Relaxed surfaces of La3NiInS7 (P63)

Miller indices refer to the conventional cell with roughly a = 10.1 Å, c = 6.3 Å. A slab's termination, or an adsorbate's site, needn't be the most stable one. Unless it was free, the lattice is the bulk crystal's, which may come from another functional.

A (11-21) slab (6 In, 18 La, 6 Ni and 42 S atoms), relaxed in r2SCAN with the first 26 atoms held:
72
Lattice="11.9612 0 0 -0.8591 11.9303 0 0 0 28.272" pbc="T T F"
S -0.041 1.581 11.915
S 1.492 8.855 12.335
S 1.805 4.772 12.522
La 7.686 5.441 12.889
La 5.7 1.326 13.256
S 4.994 6.573 13.259
In 11.374 7.938 13.277
La 0.601 11.519 13.365
S 4.439 10.372 13.543
Ni 4.044 4.346 13.693
S 8.382 0.438 13.767
S 3.008 2.026 14.026
S 10.217 9.939 14.119
S 10.026 4.133 14.506
La 7.139 9.652 14.613
La 2.899 7.914 14.722
S 6.197 3.828 14.763
La 0.913 3.8 15.089
In 9.667 1.819 15.259
S 0.178 6.833 15.337
S 8.044 7.019 15.371
S -0.012 1.027 15.724
Ni 5.751 6.181 15.675
S 1.542 10.226 15.75
S 3.373 5.25 15.88
S 5.765 0.594 16.3
S 6.119 3.379 7.674
S 9.855 5.531 8.32
In 7.804 4.34 9.082
La 4.49 1.841 9.213
S 1.779 2.69 9.399
S 1.23 6.616 9.387
S 4.15 8.733 9.509
La 9.074 7.901 9.645
La 1.384 9.381 9.627
S 10.707 10.561 9.675
Ni 0.969 0.562 10.165
S 6.764 6.331 10.235
La 11.605 4.355 10.405
S 6.679 0.44 10.513
La 3.711 6.094 10.652
S 2.204 11.855 10.865
S 8.859 3.199 11.056
La 9.555 0.25 11.157
In 5.235 10.049 11.218
S 4.713 3.443 11.48
Ni 2.347 2.547 11.743
S 7.644 9.421 11.664
S 10.143 6.521 11.771
S 5.242 8.417 16.431
La 11.155 9.065 16.858
La 9.22 5.117 17.136
S 8.447 10.244 17.061
La 4.861 3.306 17.363
In 2.834 11.596 17.396
S 8.786 2.215 17.604
Ni 7.518 7.954 17.587
S -0.118 4.114 17.923
S 6.505 5.69 17.917
S 2.531 1.758 18.007
S 1.826 7.865 18.158
In 1.789 5.499 18.435
La 11.501 1.187 18.532
La 6.455 11.506 18.618
S 9.606 7.494 18.66
La 4.529 7.686 19.061
Ni 9.14 9.743 19.319
S -0.682 10.48 19.25
S 3.881 10.545 19.351
S 3.731 4.865 19.667
S 7.03 8.908 19.709
S 8.739 11.755 20.255

A (10-10) slab (4 In, 12 La, 4 Ni and 28 S atoms), relaxed in r2SCAN:
48
Lattice="6.3905 0 0 0 10.1109 0 0 0 33.1526" pbc="T T F"
Ni 1.416 0.082 8.494
S 4.973 5.252 8.596
S 2.481 1.968 8.781
S 2.534 8.398 8.921
S 5.786 0.101 9.415
La 6.341 2.918 9.531
La 0.048 7.439 9.879
In 3.76 5.073 10.725
S 1.355 5.061 10.766
La 3.255 0.265 11.008
S 4.69 3.046 11.842
S 4.733 6.863 12.124
S 1.553 8.308 12.407
S 1.526 2.013 12.682
La 0.1 4.808 13.354
S 4.495 10.108 13.61
In 0.509 0.015 13.696
S 2.701 4.937 14.666
La 3.271 7.778 14.724
La 3.276 2.096 15.121
S 5.909 6.679 15.523
S 5.899 3.309 15.725
S 1.575 9.946 15.901
Ni 1.184 5.06 16.587
Ni 4.379 5.054 16.568
S 4.771 0.168 17.254
S 2.704 6.805 17.43
S 2.714 3.435 17.632
La 0.08 8.018 18.034
La 0.076 2.336 18.43
S 5.897 5.177 18.489
S 1.299 0.006 19.545
In 3.704 10.099 19.459
La 3.295 5.307 19.8
S 4.721 8.101 20.473
S 4.748 1.806 20.748
S 1.538 3.251 21.03
S 1.494 7.068 21.312
La 0.06 9.849 22.148
In 0.565 5.041 22.429
S 4.55 5.053 22.388
La 3.244 2.675 23.276
La 3.146 7.196 23.624
S 2.59 10.013 23.739
S 5.729 1.716 24.234
S 5.676 8.146 24.375
S 1.778 4.862 24.558
Ni 4.611 10.032 24.661

A (20-21) slab (6 In, 18 La, 6 Ni and 42 S atoms), relaxed in r2SCAN with the first 24 atoms held:
72
Lattice="10.1109 0 0 5.0555 15.4929 0 0 0 25.985" pbc="T T F"
S 10.111 4.371 11.432
S 9.871 8.473 11.563
S 5.22 13.535 11.834
S 5.055 0.085 12.034
S 10.351 11.91 12.2
La 12.5 13.991 12.157
Ni 5.055 11.194 12.568
La 8.051 13.668 12.628
La 10.44 1.897 12.85
La 4.726 5.786 12.826
In 10.111 6.355 12.791
S 6.85 3.68 12.905
La 12.17 9.507 13.048
S 3.021 3.445 13.248
S 4.891 8.719 13.211
In 5.055 2.07 13.393
La 7.722 9.185 13.519
S 12.145 6.717 14.126
S 13.413 11.981 14.103
S 8.523 0.214 14.318
S 6.644 11.819 14.339
Ni 5.055 13.83 14.374
S 8.317 6.482 14.47
S 1.753 0.053 14.553
S 5.072 14.437 7.626
S 9.625 3.167 8.022
S 10.383 6.638 8.312
S 10.127 10.259 8.264
S 5.188 8.242 8.443
La 12.372 8.509 8.875
In 9.972 0.914 8.969
S 4.842 3.684 9.238
La 8.205 8.3 9.155
La 1.851 4.31 9.314
La 5.463 12.383 9.338
S 11.724 14.036 9.308
La 4.579 0.602 9.404
Ni 4.947 6.167 9.562
S 8.096 13.633 9.631
In 10.155 12.189 9.733
La 7.643 3.866 10.024
S 1.977 1.475 10.316
S 3.014 6.568 10.703
S 3.469 10.513 10.662
Ni 5.163 8.7 10.761
S 8.316 1.157 10.853
S 6.795 6.543 10.886
S 6.871 10.342 10.917
S 10.075 9.742 15.139
S 9.938 13.844 15.183
S 10.25 3.298 15.284
La 7.475 3.801 15.831
S 5.027 5.37 15.776
S 5.268 1.724 15.909
Ni 10.14 0.963 16.143
La 2.89 3.442 16.107
In 4.861 7.705 16.281
La 10.439 7.108 16.468
S 6.77 9.086 16.475
La 4.746 11.229 16.569
In 10.047 11.758 16.611
La 12.284 14.905 16.649
S 13.011 8.928 16.815
S 4.967 14.082 16.789
La 7.78 14.633 16.997
S 8.512 1.815 17.66
Ni 10.184 3.464 17.694
S 12.203 12.296 17.707
S 1.573 1.635 17.861
S 8.77 5.204 17.889
S 11.762 5.071 17.976
S 8.003 12.09 17.951

A (10-12) slab (8 In, 24 La, 8 Ni and 56 S atoms), relaxed in r2SCAN with the first 39 atoms held:
96
Lattice="10.1109 0 0 0 18.6422 0 0 0 27.3924" pbc="T T F"
S 8.523 0.869 11.496
S 1.753 0.601 11.594
S 0 5.929 11.564
La 2.389 11.145 11.742
In 5.055 2.916 11.822
La 8.051 10.609 11.938
S 7.09 14.498 12.118
S 3.302 8.378 12.158
S 6.644 8.11 12.255
S 3.261 14.107 12.261
S 6.85 4.511 12.361
S 3.021 4.12 12.504
S 9.946 16.659 12.537
S 0 12.508 12.565
La 7.115 17.395 12.863
La 2.667 16.859 13.058
Ni 0 0.404 13.452
La 4.726 6.27 13.521
Ni 5.055 9.725 13.452
S 5.296 1.201 13.569
In 0 6.754 13.823
S 9.871 9.191 14.055
S 0.165 2.737 14.216
La 5.385 13.508 14.281
S 3.467 11.285 14.498
S 6.809 11.017 14.596
S 5.055 16.346 14.566
La 7.444 2.919 14.744
In 0 13.333 14.824
La 2.996 2.383 14.939
S 2.034 6.272 15.12
S 8.358 0.152 15.159
S 8.317 5.881 15.263
S 1.588 18.526 15.257
S 1.794 14.927 15.363
S 4.891 8.433 15.539
S 8.077 14.537 15.505
S 5.055 4.283 15.566
La 2.06 9.169 15.864
S 9.804 7.13 7.922
In 0.032 4.788 7.961
S 5.125 14.33 8.373
S 0.382 1.086 8.638
La 7.72 0.901 8.888
S 2.119 4.217 8.933
La 5.333 11.619 8.868
S 8.214 3.79 9.011
In 0.097 11.184 9.009
La 2.987 0.132 9.216
S 3.512 9.533 9.204
S 6.791 9.201 9.334
S 8.155 12.41 9.267
S 1.861 12.753 9.253
S 5.138 1.994 9.494
S 8.351 16.916 9.492
S 1.485 16.515 9.667
La 2.103 7.078 9.81
S 4.813 6.329 9.972
La 7.593 6.514 10.04
La 9.693 14.615 10.514
Ni 10.109 18.041 10.496
Ni 5.045 8.611 10.63
S 0.198 9.362 10.568
In 5.045 14.911 10.684
S 4.816 17.373 11.045
La 0.421 3.089 11.069
S 5.282 11.414 11.676
Ni 0.005 1.463 16.065
Ni 5.142 10.718 16.083
La 7.946 8.622 16.164
S 0.172 11.604 16.603
S 4.856 0.692 16.788
La 9.911 16.618 16.917
In 5.004 16.797 16.976
S 5.131 13.251 17.221
La 0.327 5.448 17.294
S 1.735 2.825 17.475
S 8.556 3.06 17.45
S 0.091 8.15 17.674
La 2.22 13.378 17.723
La 7.966 12.951 17.781
In 5.05 4.614 18.131
S 6.736 10.311 18.248
Ni 4.785 11.363 18.31
S 2.975 16.418 18.329
S 7.102 16.652 18.251
Ni 0.012 1.828 18.408
S 6.831 6.37 18.445
La 7.139 0.834 18.45
S 2.91 10.427 18.543
S 3.018 6.005 18.625
La 4.759 8.15 18.619
La 2.9 0.64 18.778
S 10.037 14.482 18.81
S 10.093 18.549 19.227
S 5.086 2.542 19.601

A (10-10) slab (4 In, 12 La, 4 Ni and 28 S atoms), relaxed in r2SCAN:
48
Lattice="6.3905 0 0 0 10.1109 0 0 0 32.8602" pbc="T T F"
S 1.319 2.689 8.243
S 1.374 7.26 8.376
S 4.44 5.058 8.94
La 0.513 9.988 8.942
In 0.478 4.975 9.027
S 2.898 10.036 10.188
La 3.235 2.896 10.347
La 3.266 7.079 10.6
S 5.86 1.592 11.008
S 5.929 8.472 11.191
S 1.472 4.928 11.347
Ni 1.189 0.016 12.148
Ni 4.419 0.012 12.103
S 4.718 5.24 12.714
S 2.664 1.767 12.98
S 2.705 8.493 13.139
La 0.046 2.981 13.467
La 0.064 7.415 13.889
S 5.916 0.139 14.035
S 1.295 5.069 14.96
In 3.702 5.065 14.956
La 3.244 0.249 15.345
S 4.744 3.043 15.897
S 4.751 6.892 16.225
S 1.556 8.273 16.635
S 1.548 2.012 16.963
La 0.049 4.807 17.515
In 0.507 10.1 17.904
S 4.491 10.097 17.9
S 2.72 4.916 18.825
La 3.259 7.751 18.971
La 3.242 2.074 19.393
S 5.9 6.673 19.721
S 5.86 3.288 19.88
S 1.523 9.926 20.146
Ni 4.384 5.039 20.713
Ni 1.224 5.043 20.757
S 4.668 0.128 21.513
S 2.734 6.694 21.669
S 2.665 3.462 21.852
La 0.072 8.086 22.259
La 0.04 2.159 22.512
S 6.093 5.13 22.672
In 3.674 0.081 23.833
La 3.708 5.179 23.918
S 1.245 10.108 23.92
S 4.57 7.906 24.483
S 4.515 2.366 24.617

A (21-31) slab (8 In, 24 La, 8 Ni and 56 S atoms), relaxed in r2SCAN with the first 40 atoms held:
96
Lattice="11.9612 0 0 2.5552 16.0953 0 0 0 27.243" pbc="T T F"
S 6.612 0.83 11.599
La 12.562 12.24 11.613
S 8.725 3.652 11.74
S 4.63 3.84 11.727
S 14.11 14.766 11.654
S 7.523 13.163 11.794
S 2.783 0.598 11.924
S 4.439 11.172 12.068
La 9.46 0.651 12.247
Ni 2.337 3.103 12.228
In 11.374 8.748 12.41
S 1.805 5.493 12.458
La 7.686 6.232 12.649
S 11.92 2.251 12.656
S 4.994 7.421 12.729
S 10.217 10.895 12.733
In 8.808 14.868 12.9
La 7.139 10.738 13.283
S 11.09 14.215 13.545
Ni 4.044 5.369 13.698
La 2.899 9.081 13.816
La 5.7 2.335 14.018
S 13.503 11.575 14.243
S 4.906 13.937 14.21
S 10.026 5.363 14.538
La 1.46 0.677 14.552
S 3.008 3.203 14.592
S 8.382 1.6 14.732
S 12.14 8.184 14.679
S 8.044 8.373 14.666
S 6.197 5.131 14.863
S 7.854 15.705 15.007
La 0.913 5.184 15.186
Ni 5.751 7.635 15.167
In 2.827 13.28 15.349
S 5.219 10.026 15.397
S 3.373 6.784 15.594
La 11.1 10.765 15.588
S 8.408 11.953 15.668
S 13.631 15.427 15.671
S 10.476 10.196 8.193
S 6.309 2.579 8.277
S 9.748 5.039 8.286
S 7.752 15.088 8.537
La 13.346 9.339 8.559
S 5.686 12.284 8.638
La 7.649 0.154 8.747
S 4.063 8.525 8.672
Ni 11.627 11.99 8.694
La 9.033 7.722 8.898
S 13.787 12.4 8.923
S 4 15.706 8.912
S 12.979 6.655 9.022
La 8.431 12.27 9.257
Ni 13.852 14.828 9.385
S 10.33 0.887 9.474
In 7.76 4.142 9.477
La 3.98 1.346 9.566
S 1.773 3.081 9.833
S 6.661 6.335 9.836
S 10.813 13.71 9.842
In 5.246 10.247 9.9
La 3.563 6.165 10.295
La 11.451 4.508 10.557
S 7.613 9.658 10.578
Ni 0.699 0.971 10.673
La 4.807 13.868 10.931
S 10.124 7.001 11.328
S 1.515 9.419 11.335
In 9.479 3.413 15.901
La 10.399 15.114 16.194
S 11.838 2.631 16.367
Ni 7.53 9.894 16.632
La 9.302 7.051 16.812
La 6.371 13.632 16.768
S 5.811 2.556 17.141
S 1.874 9.926 17.181
S 2.423 0.089 17.331
In 3.461 2.268 17.257
S 6.572 7.793 17.474
La 5.084 5.384 17.57
S 11.289 12.806 17.563
S 3.684 12.848 17.732
S 11.879 6.322 17.826
S 9.624 9.735 17.79
In 1.929 7.648 17.88
Ni 9.133 12.069 17.904
S 8.879 4.421 18.08
La 4.562 9.907 18.116
S 2.49 4.176 18.345
S 8.675 14.237 18.308
La 2.487 15.372 18.347
S 6.998 11.338 18.48
La 11.599 3.621 18.924
S 3.78 7.386 19.392
S 11.319 1.198 20.067

A (20-21) slab (6 In, 18 La, 6 Ni and 42 S atoms), relaxed in r2SCAN with the first 29 atoms held:
72
Lattice="10.1109 0 0 5.0555 15.4929 0 0 0 26.3918" pbc="T T F"
S 1.588 1.598 11.217
S 8.523 5.486 11.196
Ni 10.111 3.609 11.253
S 8.317 11.754 11.348
S 1.753 5.325 11.432
S 10.111 14.915 11.922
S 4.815 3.524 12.053
S 10.276 8.587 12.324
S 5.055 10.629 12.524
La 7.444 9.042 12.648
S 5.296 6.961 12.69
Ni 10.111 6.245 13.058
La 2.996 8.719 13.118
La 9.782 0.837 13.316
In 5.055 1.406 13.282
La 10.44 12.44 13.34
S 6.85 14.224 13.395
La 7.115 4.558 13.539
S 9.946 3.77 13.701
S 13.132 13.989 13.739
In 5.055 12.613 13.884
La 2.667 4.236 14.009
S 7.09 1.768 14.617
S 8.358 7.032 14.594
S 11.699 6.87 14.829
S 8.523 10.758 14.808
Ni 10.111 8.881 14.864
S 3.261 1.533 14.96
S 11.864 10.597 15.044
S 1.978 0.862 8.117
S 10.149 9.394 8.196
S 9.845 13.587 8.489
S 5.05 5.26 8.691
S 5.607 1.596 8.797
S 10.236 3.77 8.808
La 7.339 3.64 9.257
Ni 10.371 1.524 9.388
La 3.184 3.091 9.382
In 10.022 11.359 9.551
S 4.8 13.764 9.742
La 10.51 7.246 9.792
S 6.7 8.976 9.826
La 4.557 10.984 9.834
La 12.052 14.729 9.832
S 3.009 8.542 10.147
In 5.087 7.151 10.211
La 7.63 14.453 10.178
S 8.444 1.673 10.944
S 12.092 11.877 10.972
S 4.984 4.881 15.616
S 4.854 8.881 15.71
S 10.278 13.81 15.804
La 7.51 14.427 16.324
S 10.03 0.407 16.35
S 5.252 12.3 16.412
In 9.895 2.818 16.514
La 13.034 13.892 16.515
Ni 10.124 11.455 16.615
La 5.369 2.387 16.84
S 1.702 4.128 16.967
La 9.805 6.287 17.03
La 7.209 9.878 17.088
In 4.986 6.831 17.178
S 7.932 3.942 17.289
S 10.015 9.122 17.302
La 12.813 9.633 17.486
S 8.376 12.265 18.102
Ni 10.092 13.734 18.133
S 7.158 7.302 18.245
S 4.276 0.305 18.364
S 11.76 12.179 18.383
S 2.946 7.112 18.515

A (11-22) slab (8 In, 24 La, 8 Ni and 56 S atoms, net moment 1.3 μB), relaxed in r2SCAN with the first 41 atoms held:
96
Lattice="11.9612 0 0 0 17.5126 0 0 0 26.404" pbc="T T F"
In 6.253 2.919 11.245
S 8.332 4.232 11.177
In 0.272 5.838 11.245
S 4.371 9.864 11.242
S 10.213 16.691 11.33
Ni 0.63 0 11.812
Ni 6.611 8.756 11.812
S 0.694 11.675 11.913
S 6.675 14.594 11.913
S 7.018 0.708 12.007
La 10.252 10.106 11.965
La 3.993 15.593 12.141
S 2.922 0.822 12.157
S 8.764 7.649 12.245
La 9.739 1.92 12.29
S 0.631 8.048 12.263
La 3.48 7.407 12.465
S 7.56 10.685 13.006
S 11.279 4.524 13.094
S 5.095 3.816 13.222
S 1.301 15.583 13.182
La 2.017 3.269 13.39
La 7.441 5.487 13.742
S 10.242 13.697 13.749
S 0.098 1.107 13.943
In 1.979 11.675 13.946
S 4.058 12.988 13.878
In 7.96 14.594 13.946
S 5.939 7.934 14.031
Ni 2.337 0 14.513
Ni 8.318 8.756 14.513
S 8.382 2.919 14.614
S 2.401 5.838 14.614
La 5.978 1.349 14.666
S 2.745 9.465 14.708
La 11.681 6.836 14.842
S 10.61 9.578 14.858
S 4.49 16.405 14.946
La 5.465 10.676 14.991
S 8.319 16.804 14.964
La 11.167 16.163 15.166
S 1.847 3.337 7.492
La 11.139 3.12 8.234
S 7.008 13.849 8.274
S 3.147 8.149 8.397
S 0.708 12.783 8.365
S 9.372 0.962 8.458
La 3.598 5.351 8.581
In 4.787 14.575 8.645
In 10.647 11.596 8.7
S 5.103 3.007 9.077
S 10.994 5.791 9.073
S 11.122 9.314 9.251
La 2.699 1.348 9.391
S 4.897 16.849 9.405
Ni 5.08 8.549 9.501
S 7.23 9.429 9.517
Ni 11.2 0.283 9.601
La 1.991 10.447 9.647
S 1.145 16.48 9.65
La 8.403 6.827 9.737
La 7.835 16.451 9.812
S 3.619 13.147 10.179
S 9.358 12.649 10.435
S 5.656 6.57 10.515
S 0.16 2.186 10.576
La 6.411 11.98 10.659
S 2.549 4.956 11.055
La 11.797 14.319 11.061
S 3.247 1.915 15.573
S 8.957 6.851 15.832
S 6.971 13.335 15.846
S 0.879 12.583 15.983
In 10.231 2.532 16.098
S 5.949 4.938 16.321
La 9.79 12.198 16.267
S 0.002 4.139 16.391
La 3.437 14.079 16.5
S 7.827 9.819 16.602
S 1.827 16.666 16.719
In 3.533 5.454 16.906
Ni 10.038 8.802 16.941
Ni 4.185 17.269 17.033
La 6.479 7.383 17.287
La 1.75 10.031 17.31
S 6.139 0.848 17.409
S 4.162 11.508 17.383
S 10.049 14.681 17.42
S 10.591 0.649 17.476
S 11.902 7.756 17.514
La 7.447 15.834 17.456
La 1.347 1.976 17.618
S 3.836 7.836 17.698
S 10.896 10.37 18.234
S 4.781 15.545 18.428
S 2.821 3.998 18.67

A (10-11) slab (4 In, 12 La, 4 Ni and 28 S atoms), relaxed in r2SCAN with the first 16 atoms held:
48
Lattice="10.1109 0 0 5.0555 10.8403 0 0 0 26.3858" pbc="T T F"
S 13.413 7.999 11.792
S 10.111 5.481 11.9
S 6.644 7.768 11.96
La 10.44 2.676 12.412
Ni 5.055 9.652 12.663
In 5.055 2.658 12.982
S 6.85 4.339 13.058
S 8.523 0.6 13.236
S 3.021 4.003 13.304
S 1.753 0.37 13.404
S 9.871 9.305 13.39
La 4.726 6.351 13.686
In 10.111 6.899 13.842
S 4.891 8.988 15.026
S 5.296 1.493 15.136
La 12.17 9.785 15.135
S 6.799 0.893 7.776
In 10.129 10.107 7.926
S 2.988 0.379 8.121
S 9.717 5.603 8.344
In 10.016 3.107 8.358
La 4.623 2.682 8.771
S 4.893 5.638 9.389
S 10.514 8.639 9.796
S 2.022 3.15 9.868
La 12.058 6.04 9.987
S 8.325 2.676 10.217
S 5.284 10.096 10.178
Ni 5.048 7.827 10.355
La 7.669 5.435 10.465
La 12.653 10.653 10.627
S 5.085 1.237 11.031
La 8.048 10.1 11.083
S 10.222 3.287 15.141
Ni 10.11 0.654 15.196
S 12.167 6.76 15.171
S 8.175 6.56 15.363
La 7.897 9.54 15.612
La 7.329 3.52 15.876
La 2.974 3.186 16.045
S 5.016 5.083 16.209
S 8.483 0.996 16.84
S 1.548 0.816 16.987
S 10.18 9.069 17.136
La 10.264 6.223 17.326
Ni 10.127 2.546 17.44
S 11.685 3.961 18.306
S 8.661 4.056 18.263

A (30-31) slab (8 In, 24 La, 8 Ni and 56 S atoms), relaxed in r2SCAN with the first 38 atoms held:
96
Lattice="10.1109 0 0 5.0555 21.0766 0 0 0 27.5635" pbc="T T F"
Ni 10.111 1.073 11.753
S 8.317 12.02 11.779
S 10.111 15.233 11.802
La 12.17 20.57 12.515
S 8.523 5.819 12.703
In 10.111 17.421 12.802
S 4.891 19.821 12.81
La 4.726 16.866 12.934
S 1.753 5.7 12.963
La 7.722 20.333 13.034
S 8.358 2.111 13.13
Ni 10.111 3.979 13.08
S 5.055 11.114 13.13
S 10.276 9.067 13.283
S 1.588 1.992 13.39
S 6.85 14.805 13.372
La 7.444 9.571 13.523
La 10.44 13.038 13.623
S 13.132 14.632 13.75
S 4.815 4.033 13.883
S 5.296 7.528 13.922
La 2.996 9.334 14.042
In 5.055 13.301 14.129
S 12.145 18.006 14.055
Ni 10.111 6.886 14.408
S 8.317 17.833 14.434
S 10.111 21.046 14.457
La 7.115 5.306 15.17
S 8.523 11.632 15.358
In 5.055 2.157 15.457
S 9.946 4.558 15.465
La 9.782 1.602 15.588
S 11.864 11.513 15.618
La 2.667 5.069 15.689
Ni 10.111 9.792 15.735
S 8.358 7.924 15.785
S 5.055 16.927 15.785
S 10.276 14.88 15.938
S 10.147 20.515 7.623
S 5.165 18.439 8.154
S 7.464 2.766 8.288
S 10.341 16.922 8.344
S 2.915 2.75 8.477
La 10.317 1.766 8.608
S 9.619 13.432 8.639
La 12.307 18.881 8.573
In 5.188 1.673 8.66
La 8.206 18.783 8.849
S 10.109 9.197 9.033
Ni 4.98 16.569 9.513
S 4.852 14.154 9.68
La 11.923 14.765 9.712
In 9.965 11.378 9.981
S 13.626 21.017 10.031
S 5.022 5.314 10.24
S 6.76 21.006 10.257
La 4.567 11.113 10.448
Ni 5.127 19.291 10.406
La 7.654 14.484 10.501
S 13.192 17.219 10.646
S 10.243 3.456 10.705
S 6.663 9.143 10.716
S 6.756 17.28 10.841
La 7.258 3.689 11
La 10.503 7.432 11.061
S 3.022 8.783 11.123
S 9.957 19.256 11.139
S 5.275 1.616 11.184
S 12.077 12.187 11.209
La 3.084 3.506 11.399
In 5.096 7.38 11.465
S 6.779 20.625 15.932
S 11.606 7.814 16.047
In 4.857 19.266 16.104
La 7.496 15.438 16.295
La 10.438 18.725 16.359
S 13.009 20.543 16.404
S 7.195 2.795 16.497
S 4.843 9.938 16.567
La 13.019 15.138 16.622
S 2.917 2.573 16.719
S 5.277 13.372 16.665
Ni 10.15 12.769 17.104
S 5.039 5.786 17.228
La 7.187 11.27 17.773
S 9.991 10.544 18.087
S 8.685 17.214 18.053
In 4.902 7.984 18.165
La 2.712 11.02 18.174
Ni 10.193 15.47 18.209
S 11.874 17.094 18.162
La 9.811 7.903 18.31
S 8.467 13.736 18.446
S 11.753 13.59 18.673
S 7.138 8.722 19.186
S 2.649 8.468 19.331

A (21-31) slab (8 In, 24 La, 8 Ni and 56 S atoms), relaxed in r2SCAN with the first 46 atoms held:
96
Lattice="11.9612 0 0 2.5552 16.0953 0 0 0 29.67" pbc="T T F"
La 4.271 1.699 12.137
S 11.061 13.814 12.144
S 1.58 2.888 12.217
S 6.803 6.362 12.221
In 5.393 10.336 12.388
La 3.724 6.206 12.771
S 7.676 9.683 13.033
Ni 0.63 0.836 13.186
La 11.446 4.548 13.304
La 4.841 13.897 13.506
S 10.089 7.042 13.731
S 1.492 9.405 13.698
S 6.612 0.83 14.026
La 12.562 12.24 14.04
S 14.11 14.766 14.081
S 8.725 3.652 14.167
S 4.63 3.84 14.154
S 7.523 13.163 14.221
S 2.783 0.598 14.351
S 4.439 11.172 14.495
La 9.46 0.651 14.674
Ni 2.337 3.103 14.655
In 11.374 8.748 14.837
S 1.805 5.493 14.885
S 11.92 2.251 15.083
La 7.686 6.232 15.076
S 4.994 7.421 15.156
S 10.217 10.895 15.16
In 8.808 14.868 15.327
La 7.139 10.738 15.71
S 11.09 14.215 15.972
Ni 4.044 5.369 16.125
La 2.899 9.081 16.243
La 5.7 2.335 16.445
S 4.906 13.937 16.637
S 13.503 11.575 16.67
La 1.46 0.677 16.979
S 3.008 3.203 17.019
S 10.026 5.363 16.965
S 12.14 8.184 17.106
S 8.044 8.373 17.093
S 8.382 1.6 17.159
S 6.197 5.131 17.29
S 7.854 15.705 17.434
La 0.913 5.184 17.613
Ni 5.751 7.635 17.594
S 4.677 15.484 7.924
S 9.169 15.761 7.894
In 4.416 0.005 8.802
S 13.147 14.947 9.445
S 3.405 2.206 9.46
La 3.647 13.476 9.48
La 0.766 1.43 9.747
La 10.388 16.074 10.35
S 6.661 2.537 10.659
S 10.013 5.023 10.754
S 10.534 10.075 10.788
Ni 12.638 13.186 10.763
La 13.306 9.106 10.947
S 5.885 12.328 10.995
S 7.696 15.188 11.143
S 4.145 8.612 11.176
La 9.092 7.675 11.256
S 2.252 11.855 11.348
S 4.035 15.51 11.391
S 1.227 6.452 11.468
In 7.974 4.141 11.849
La 8.696 12.192 11.79
Ni 13.679 15.16 11.773
S 10.437 1.247 11.903
S 5.232 9.997 17.771
S 8.476 11.936 17.935
In 2.838 13.291 17.945
La 11.177 10.75 18.028
S 13.634 15.444 18.018
S 3.475 6.674 18.115
In 9.65 3.357 18.412
La 10.656 15.077 18.629
S 11.988 2.691 18.734
Ni 7.609 9.908 18.994
La 6.46 13.515 19.134
La 9.427 7.004 19.257
S 1.894 9.853 19.574
S 6.667 7.916 19.887
S 11.321 12.722 19.992
La 5.476 5.565 20.055
S 3.895 12.766 20.102
S 8.199 4.504 20.16
S 12 6.066 20.234
S 9.674 9.721 20.188
In 1.883 7.573 20.308
Ni 9.179 12.041 20.251
La 4.553 9.957 20.509
S 8.746 14.223 20.641
S 7.07 11.317 20.843
S 3.83 7.243 21.73

A (11-22) slab (8 In, 24 La, 8 Ni and 56 S atoms, net moment 2 μB), relaxed in r2SCAN with the first 36 atoms held:
96
Lattice="11.9612 0 0 0 17.5126 0 0 0 26.0921" pbc="T T F"
Ni 0.63 0 11.292
Ni 6.611 8.756 11.292
La 10.252 10.106 11.445
S 0.694 11.675 11.393
S 6.675 14.594 11.393
S 7.018 0.708 11.487
S 2.922 0.822 11.638
La 3.993 15.593 11.621
S 8.764 7.649 11.726
S 0.631 8.048 11.744
La 9.739 1.92 11.77
La 3.48 7.407 11.946
S 7.56 10.685 12.486
S 11.279 4.524 12.574
S 5.095 3.816 12.702
S 1.301 15.583 12.662
La 2.017 3.269 12.87
La 7.441 5.487 13.222
S 10.242 13.697 13.229
S 0.098 1.107 13.423
In 1.979 11.675 13.426
S 4.058 12.988 13.358
In 7.96 14.594 13.426
S 5.939 7.934 13.511
Ni 2.337 0 13.993
Ni 8.318 8.756 13.993
La 5.978 1.349 14.146
S 8.382 2.919 14.094
S 2.401 5.838 14.094
S 2.745 9.465 14.188
La 11.681 6.836 14.322
S 10.61 9.578 14.339
S 4.49 16.405 14.427
S 8.319 16.804 14.445
La 5.465 10.676 14.471
La 11.167 16.163 14.647
S 9.473 17.498 7.58
S 6.871 13.746 7.731
S 3.243 8.314 7.858
S 0.712 12.82 7.875
In 4.686 14.553 8.127
In 10.659 11.614 8.185
La 3.862 5.698 8.329
S 4.835 2.986 8.44
S 10.924 5.784 8.44
S 11.129 9.343 8.751
S 4.838 16.831 8.895
La 2.561 1.231 8.987
Ni 11.036 17.494 9.047
S 7.199 9.419 9.055
La 8.493 6.79 9.162
Ni 5.005 8.621 9.216
La 2.052 10.498 9.158
S 1.148 16.361 9.154
La 7.814 16.27 9.284
S 3.569 13.163 9.728
S 0.02 1.933 9.924
S 9.329 12.687 9.889
S 5.683 6.578 10.109
La 6.365 11.934 10.121
S 2.36 4.992 10.482
La 11.776 14.272 10.547
In 6.084 2.912 10.598
S 8.23 4.173 10.568
In 11.926 5.883 10.6
S 4.318 9.985 10.944
S 10.183 16.616 11.044
S 3.262 1.892 15.178
S 8.97 6.811 15.24
S 6.987 13.309 15.339
S 0.865 12.599 15.466
S 5.657 4.92 15.688
La 9.793 12.17 15.726
La 3.375 14.139 15.932
S 11.698 4.328 15.983
S 7.843 9.735 16.156
S 1.735 16.738 16.217
In 9.497 3.243 16.388
In 3.341 5.78 16.389
Ni 10.08 8.849 16.445
Ni 3.998 17.452 16.516
La 1.799 10.088 16.783
La 0.95 2.023 16.867
S 4.151 11.608 16.867
S 10.02 14.698 16.908
La 7.428 15.728 16.861
S 6.068 0.848 16.983
S 10.294 0.994 17.043
La 6.831 7.133 16.987
S 11.936 7.803 17.02
S 4.086 7.915 17.314
S 10.953 10.413 17.728
La 5.569 3.315 17.914
S 4.673 15.726 17.851
S 2.851 4.049 18.111
S 8.073 4.576 18.081

A (10-10) slab (2 In, 6 La, 2 Ni and 14 S atoms), relaxed in r2SCAN:
24
Lattice="6.3905 0 0 0 10.1109 0 0 0 24.1039" pbc="T T F"
S 1.358 2.788 8.326
S 1.359 7.322 8.326
La 0.511 -0.001 8.912
S 4.421 5.055 8.939
In 0.462 5.056 9.05
S 2.91 0 10.141
La 3.25 2.974 10.5
La 3.25 7.135 10.501
S 5.882 1.63 11.046
S 5.882 8.479 11.046
S 1.419 5.054 11.4
Ni 4.44 0 12.023
Ni 1.245 -0.001 12.078
S 4.615 5.056 12.703
S 2.687 1.631 13.056
S 2.686 8.479 13.057
La 0.055 2.975 13.6
La 0.055 7.135 13.601
S 6.106 -0.001 13.96
In 3.657 5.054 15.051
La 3.707 0 15.189
S 1.226 5.055 15.164
S 4.555 2.789 15.776
S 4.554 7.321 15.776
